Relaxed structures from a DFT study of the etch step (*Si)2(*SiH)Si(OH) + OH(g) → Si-O-Si, with the radical bridging the two atoms whose bond has parted (OH• breaking the Si-Si dimer bond) on Si(100)-(2×1), with one H on each dimer atom

They can include metastable forms and reference structures, such as a clean host or a free molecule. Learned potentials proposed many of the starting structures, and made any amorphous part.

A slab (H25O2Si56, net moment 1 μB), relaxed in r2SCAN+rVV10 with the first 32 atoms held:
83
Lattice="10.8715 0 0 0 10.8715 0 0 0 25" pbc="T T F"
H 0.806 0.806 6.005
H 6.239 0.804 6
H 1.912 1.912 6.005
H 7.35 1.914 6
H 3.524 3.524 6.005
H 8.957 3.522 6
H 4.63 4.63 6.005
H 10.068 4.632 6
H 0.804 6.239 6
H 6.242 6.242 6.005
H 7.348 7.348 6.005
H 1.914 7.35 6
H 3.522 8.957 6
H 8.959 8.959 6.005
H 4.632 10.068 6
H 10.066 10.066 6.005
Si 0 0 6.928
Si 5.436 0 6.928
Si 2.718 2.718 6.928
Si 8.154 2.718 6.928
Si 0 5.436 6.928
Si 5.436 5.436 6.928
Si 2.718 8.154 6.928
Si 8.154 8.154 6.928
Si 4.077 1.359 8.287
Si 9.513 1.359 8.287
Si 1.359 4.077 8.287
Si 6.795 4.077 8.287
Si 4.077 6.795 8.287
Si 9.513 6.795 8.287
Si 1.359 9.513 8.287
Si 6.795 9.513 8.287
Si 8.127 0.026 9.643
Si 5.459 2.695 9.646
Si 10.866 2.737 9.639
Si 8.163 5.419 9.644
Si 2.694 5.46 9.648
Si 0.023 8.131 9.643
Si 5.417 8.159 9.639
Si 2.734 10.863 9.643
Si 4.077 4.077 10.925
Si 9.511 9.515 10.914
Si 1.383 1.387 10.952
Si 9.522 4.081 11.043
Si 6.768 6.771 10.951
Si 4.071 9.502 11.042
Si 6.794 1.36 11.088
Si 1.357 6.796 11.087
Si 0.001 0.011 12.226
Si 8.142 8.155 12.225
Si 2.75 2.754 12.297
Si 5.401 5.404 12.297
Si 8.186 2.734 12.449
Si 5.42 10.837 12.446
Si 10.855 5.428 12.466
Si 2.724 8.17 12.465
Si 9.592 1.298 13.711
Si 4.017 1.377 13.726
Si 6.773 4.137 13.73
Si 9.423 6.872 13.713
Si 6.853 9.432 13.711
Si 1.282 9.599 13.714
Si 1.412 4.031 13.757
Si 4.127 6.748 13.753
Si 5.375 2.774 14.95
Si 10.325 8.703 14.902
Si 8.624 10.398 14.917
Si 2.203 0.505 14.955
Si 0.501 2.212 14.953
Si 7.646 5.952 14.958
Si 5.94 7.655 14.958
Si 2.724 5.443 15.132
H 0.99 6.804 15.789
O 1.769 6.348 16.122
O 3.662 4.641 16.238
H 2.572 0.116 16.349
H 5.8 2.346 16.309
H 8.041 5.584 16.35
H 10.687 8.331 16.308
H 8.268 10.755 16.322
H 0.111 2.568 16.351
H 5.583 8.049 16.352
H 3.264 4.566 17.113

A slab (H25O2Si56), relaxed in r2SCAN+rVV10 with the first 32 atoms held:
83
Lattice="10.8715 0 0 0 10.8715 0 0 0 27.5" pbc="T T F"
H 0.806 0.806 6.005
H 6.239 0.804 6
H 1.912 1.912 6.005
H 7.35 1.914 6
H 3.524 3.524 6.005
H 8.957 3.522 6
H 4.63 4.63 6.005
H 10.068 4.632 6
H 0.804 6.239 6
H 6.242 6.242 6.005
H 7.348 7.348 6.005
H 1.914 7.35 6
H 3.522 8.957 6
H 8.959 8.959 6.005
H 4.632 10.068 6
H 10.066 10.066 6.005
Si 0 0 6.928
Si 5.436 0 6.928
Si 2.718 2.718 6.928
Si 8.154 2.718 6.928
Si 0 5.436 6.928
Si 5.436 5.436 6.928
Si 2.718 8.154 6.928
Si 8.154 8.154 6.928
Si 4.077 1.359 8.287
Si 9.513 1.359 8.287
Si 1.359 4.077 8.287
Si 6.795 4.077 8.287
Si 4.077 6.795 8.287
Si 9.513 6.795 8.287
Si 1.359 9.513 8.287
Si 6.795 9.513 8.287
Si 8.131 0.019 9.645
Si 5.452 2.709 9.646
Si 10.846 2.741 9.644
Si 8.172 5.41 9.638
Si 0.036 8.123 9.649
Si 5.409 8.177 9.645
Si 2.737 10.848 9.639
Si 2.7 5.46 9.652
Si 1.356 1.356 10.913
Si 4.085 4.094 10.943
Si 6.785 6.784 10.91
Si 9.514 9.504 10.914
Si 6.795 1.367 11.067
Si 9.503 4.077 11.077
Si 1.382 6.798 11.104
Si 4.072 9.516 11.078
Si 2.718 2.712 12.229
Si 8.137 8.136 12.224
Si 10.87 10.861 12.232
Si 5.453 5.449 12.28
Si 5.428 0.008 12.467
Si 8.149 2.709 12.484
Si 10.86 5.44 12.473
Si 2.746 8.165 12.527
Si 6.866 9.448 13.647
Si 9.577 1.264 13.714
Si 3.999 1.433 13.725
Si 1.402 3.986 13.692
Si 6.727 4.13 13.749
Si 9.43 6.873 13.72
Si 1.276 9.59 13.739
Si 4.198 6.746 13.794
Si 0.494 2.202 14.947
Si 4.906 3.225 14.948
Si 3.162 4.908 14.94
Si 10.348 8.66 14.949
Si 8.621 10.334 14.931
Si 2.204 0.512 14.95
Si 7.737 5.861 14.993
Si 5.812 7.182 15.52
H 6.01 8.511 16.163
H 2.585 0.135 16.344
H 0.109 2.595 16.333
H 5.267 2.844 16.347
H 8.26 5.352 16.301
H 10.713 8.277 16.344
H 8.237 10.736 16.317
O 2.601 5.302 16.44
O 5.149 6.257 16.789
H 3.312 5.709 16.96
H 5.732 6.147 17.547

A slab (H25O2Si56, net moment 1 μB), relaxed in r2SCAN+rVV10 with the first 32 atoms held:
83
Lattice="10.8715 0 0 0 10.8715 0 0 0 27.5" pbc="T T F"
H 0.806 0.806 6.005
H 6.239 0.804 6
H 1.912 1.912 6.005
H 7.35 1.914 6
H 3.524 3.524 6.005
H 8.957 3.522 6
H 4.63 4.63 6.005
H 10.068 4.632 6
H 0.804 6.239 6
H 6.242 6.242 6.005
H 7.348 7.348 6.005
H 1.914 7.35 6
H 3.522 8.957 6
H 8.959 8.959 6.005
H 4.632 10.068 6
H 10.066 10.066 6.005
Si 0 0 6.928
Si 5.436 0 6.928
Si 2.718 2.718 6.928
Si 8.154 2.718 6.928
Si 0 5.436 6.928
Si 5.436 5.436 6.928
Si 2.718 8.154 6.928
Si 8.154 8.154 6.928
Si 4.077 1.359 8.287
Si 9.513 1.359 8.287
Si 1.359 4.077 8.287
Si 6.795 4.077 8.287
Si 4.077 6.795 8.287
Si 9.513 6.795 8.287
Si 1.359 9.513 8.287
Si 6.795 9.513 8.287
Si 8.132 0.018 9.642
Si 5.451 2.711 9.641
Si 10.846 2.742 9.642
Si 8.172 5.41 9.639
Si 0.036 8.124 9.65
Si 5.409 8.176 9.643
Si 2.738 10.846 9.64
Si 2.699 5.46 9.651
Si 1.355 1.354 10.912
Si 4.081 4.09 10.939
Si 6.778 6.779 10.913
Si 9.513 9.502 10.916
Si 6.797 1.373 11.058
Si 9.507 4.079 11.078
Si 1.381 6.798 11.106
Si 4.07 9.511 11.08
Si 2.713 2.712 12.227
Si 8.142 8.124 12.22
Si 0.001 10.86 12.232
Si 5.447 5.439 12.278
Si 5.417 0.03 12.445
Si 8.156 2.706 12.476
Si 10.861 5.439 12.477
Si 2.748 8.16 12.528
Si 6.915 9.521 13.602
Si 9.591 1.275 13.717
Si 3.992 1.433 13.723
Si 1.404 3.983 13.699
Si 6.726 4.116 13.738
Si 9.426 6.87 13.727
Si 1.277 9.587 13.737
Si 4.177 6.715 13.798
Si 2.203 0.509 14.948
Si 0.498 2.207 14.945
Si 4.906 3.218 14.942
Si 3.158 4.899 14.941
Si 10.349 8.662 14.947
Si 8.646 10.362 14.932
Si 7.729 5.842 14.986
Si 5.788 7.143 15.509
H 6.014 8.538 15.988
H 2.587 0.133 16.341
H 0.113 2.593 16.333
H 5.271 2.837 16.341
H 8.243 5.343 16.302
H 10.71 8.284 16.345
H 8.227 10.741 16.314
O 2.609 5.282 16.451
O 5.147 6.319 16.843
H 3.313 5.7 16.97
H 5.766 6.154 17.56

A slab (H25O2Si56), relaxed in r2SCAN+rVV10 with the first 32 atoms held:
83
Lattice="10.8715 0 0 0 10.8715 0 0 0 27.5" pbc="T T F"
H 0.806 0.806 6.005
H 6.239 0.804 6
H 1.912 1.912 6.005
H 7.35 1.914 6
H 3.524 3.524 6.005
H 8.957 3.522 6
H 4.63 4.63 6.005
H 10.068 4.632 6
H 0.804 6.239 6
H 6.242 6.242 6.005
H 7.348 7.348 6.005
H 1.914 7.35 6
H 3.522 8.957 6
H 8.959 8.959 6.005
H 4.632 10.068 6
H 10.066 10.066 6.005
Si 0 0 6.928
Si 5.436 0 6.928
Si 2.718 2.718 6.928
Si 8.154 2.718 6.928
Si 0 5.436 6.928
Si 5.436 5.436 6.928
Si 2.718 8.154 6.928
Si 8.154 8.154 6.928
Si 4.077 1.359 8.287
Si 9.513 1.359 8.287
Si 1.359 4.077 8.287
Si 6.795 4.077 8.287
Si 4.077 6.795 8.287
Si 9.513 6.795 8.287
Si 1.359 9.513 8.287
Si 6.795 9.513 8.287
Si 8.13 0.027 9.643
Si 5.46 2.7 9.64
Si 10.855 2.74 9.643
Si 8.157 5.422 9.643
Si 2.696 5.462 9.645
Si 0.029 8.132 9.639
Si 2.748 10.836 9.65
Si 5.412 8.17 9.652
Si 1.371 1.36 10.917
Si 4.089 4.089 10.916
Si 6.771 6.783 10.948
Si 9.52 9.516 10.905
Si 6.793 1.367 11.08
Si 9.5 4.075 11.056
Si 1.36 6.799 11.084
Si 4.072 9.488 11.104
Si 0.013 -0.001 12.228
Si 2.736 2.738 12.231
Si 8.159 8.16 12.217
Si 5.415 5.419 12.295
Si 5.429 0.008 12.474
Si 8.164 2.727 12.478
Si 10.849 5.443 12.455
Si 2.718 8.119 12.535
Si 1.393 3.995 13.636
Si 9.598 1.286 13.705
Si 4.003 1.447 13.724
Si 9.432 6.878 13.714
Si 6.881 9.456 13.688
Si 1.285 9.594 13.735
Si 6.746 4.141 13.754
Si 4.119 6.657 13.825
Si 2.211 0.524 14.946
Si 0.522 2.234 14.926
Si 5.97 7.684 14.926
Si 10.36 8.665 14.942
Si 8.663 10.37 14.937
Si 5.058 3.092 15.022
Si 7.656 5.965 14.959
Si 3.822 5.05 15.636
H 1.626 4.897 16.075
H 2.587 0.157 16.343
H 5.609 2.507 16.281
H 0.112 2.621 16.309
H 8.064 5.611 16.348
H 5.633 8.152 16.301
H 10.733 8.28 16.336
H 8.272 10.754 16.325
O 2.448 5.068 16.546
O 4.931 5.535 16.774
H 4.599 6.113 17.467

A slab (H25O2Si56, net moment 1 μB), relaxed in r2SCAN+rVV10 with the first 32 atoms held:
83
Lattice="10.8715 0 0 0 10.8715 0 0 0 27.5" pbc="T T F"
H 0.806 0.806 6.005
H 6.239 0.804 6
H 1.912 1.912 6.005
H 7.35 1.914 6
H 3.524 3.524 6.005
H 8.957 3.522 6
H 4.63 4.63 6.005
H 10.068 4.632 6
H 0.804 6.239 6
H 6.242 6.242 6.005
H 7.348 7.348 6.005
H 1.914 7.35 6
H 3.522 8.957 6
H 8.959 8.959 6.005
H 4.632 10.068 6
H 10.066 10.066 6.005
Si 0 0 6.928
Si 5.436 0 6.928
Si 2.718 2.718 6.928
Si 8.154 2.718 6.928
Si 0 5.436 6.928
Si 5.436 5.436 6.928
Si 2.718 8.154 6.928
Si 8.154 8.154 6.928
Si 4.077 1.359 8.287
Si 9.513 1.359 8.287
Si 1.359 4.077 8.287
Si 6.795 4.077 8.287
Si 4.077 6.795 8.287
Si 9.513 6.795 8.287
Si 1.359 9.513 8.287
Si 6.795 9.513 8.287
Si 8.13 0.027 9.642
Si 5.461 2.7 9.64
Si 10.855 2.739 9.641
Si 8.154 5.422 9.64
Si 2.697 5.462 9.644
Si 0.03 8.132 9.639
Si 5.412 8.171 9.652
Si 2.748 10.834 9.65
Si 1.372 1.36 10.916
Si 4.095 4.096 10.916
Si 6.775 6.786 10.947
Si 9.522 9.517 10.905
Si 9.494 4.075 11.049
Si 6.792 1.365 11.08
Si 1.367 6.802 11.084
Si 4.073 9.487 11.107
Si 2.752 2.73 12.221
Si 8.16 8.165 12.215
Si 0.014 10.87 12.229
Si 5.422 5.425 12.296
Si 10.829 5.459 12.434
Si 5.429 0.008 12.476
Si 8.165 2.722 12.474
Si 2.724 8.116 12.54
Si 1.326 3.946 13.581
Si 9.59 1.277 13.709
Si 4.006 1.449 13.728
Si 6.754 4.141 13.75
Si 9.431 6.885 13.715
Si 6.886 9.459 13.692
Si 1.287 9.592 13.734
Si 4.142 6.669 13.835
Si 2.211 0.523 14.943
Si 0.501 2.214 14.928
Si 5.979 7.69 14.923
Si 10.362 8.668 14.942
Si 8.66 10.37 14.935
Si 5.068 3.097 15.019
Si 7.66 5.965 14.956
Si 3.847 5.067 15.634
H 1.62 4.901 15.947
H 2.585 0.161 16.343
H 5.614 2.513 16.281
H 0.117 2.64 16.307
H 8.068 5.611 16.346
H 5.647 8.149 16.303
H 10.732 8.282 16.336
H 8.272 10.753 16.324
O 2.423 5.049 16.46
O 4.912 5.528 16.814
H 4.603 6.187 17.443

A slab (H25O2Si56), relaxed in r2SCAN+rVV10 with the first 32 atoms held:
83
Lattice="10.8715 0 0 0 10.8715 0 0 0 25" pbc="T T F"
H 0.806 0.806 6.005
H 6.239 0.804 6
H 1.912 1.912 6.005
H 7.35 1.914 6
H 3.524 3.524 6.005
H 8.957 3.522 6
H 4.63 4.63 6.005
H 10.068 4.632 6
H 0.804 6.239 6
H 6.242 6.242 6.005
H 7.348 7.348 6.005
H 1.914 7.35 6
H 3.522 8.957 6
H 8.959 8.959 6.005
H 4.632 10.068 6
H 10.066 10.066 6.005
Si 0 0 6.928
Si 5.436 0 6.928
Si 2.718 2.718 6.928
Si 8.154 2.718 6.928
Si 0 5.436 6.928
Si 5.436 5.436 6.928
Si 2.718 8.154 6.928
Si 8.154 8.154 6.928
Si 4.077 1.359 8.287
Si 9.513 1.359 8.287
Si 1.359 4.077 8.287
Si 6.795 4.077 8.287
Si 4.077 6.795 8.287
Si 9.513 6.795 8.287
Si 1.359 9.513 8.287
Si 6.795 9.513 8.287
Si 8.133 0.02 9.64
Si 5.462 2.691 9.639
Si 10.86 2.736 9.637
Si 8.165 5.417 9.637
Si 2.692 5.462 9.639
Si 0.02 8.133 9.64
Si 5.417 8.166 9.639
Si 2.738 10.858 9.637
Si 1.368 1.365 10.931
Si 4.078 4.078 10.902
Si 6.784 6.783 10.934
Si 9.513 9.512 10.92
Si 6.797 1.356 11.078
Si 9.512 4.077 11.05
Si 1.359 6.798 11.077
Si 4.076 9.514 11.054
Si 0.005 0 12.221
Si 2.739 2.73 12.222
Si 5.418 5.417 12.232
Si 8.15 8.15 12.218
Si 8.179 2.708 12.449
Si 10.847 5.445 12.445
Si 2.711 8.178 12.451
Si 5.444 10.849 12.455
Si 9.59 1.271 13.712
Si 3.98 1.382 13.689
Si 1.377 3.975 13.672
Si 6.773 4.164 13.684
Si 4.168 6.773 13.687
Si 9.434 6.88 13.712
Si 6.88 9.431 13.714
Si 1.276 9.591 13.716
Si 2.198 0.5 14.933
Si 0.503 2.191 14.924
Si 5.265 2.886 14.899
Si 2.881 5.26 14.873
Si 7.651 5.952 14.923
Si 5.958 7.648 14.931
Si 10.363 8.663 14.919
Si 8.662 10.361 14.92
O 4.067 4.072 15.603
H 5.798 2.363 16.189
H 2.607 0.12 16.32
H 0.121 2.613 16.309
H 8.039 5.543 16.31
O 2.336 5.903 16.291
H 5.556 8.03 16.319
H 10.741 8.278 16.314
H 8.277 10.748 16.312
H 4.332 4.395 16.478
H 1.488 5.591 16.62
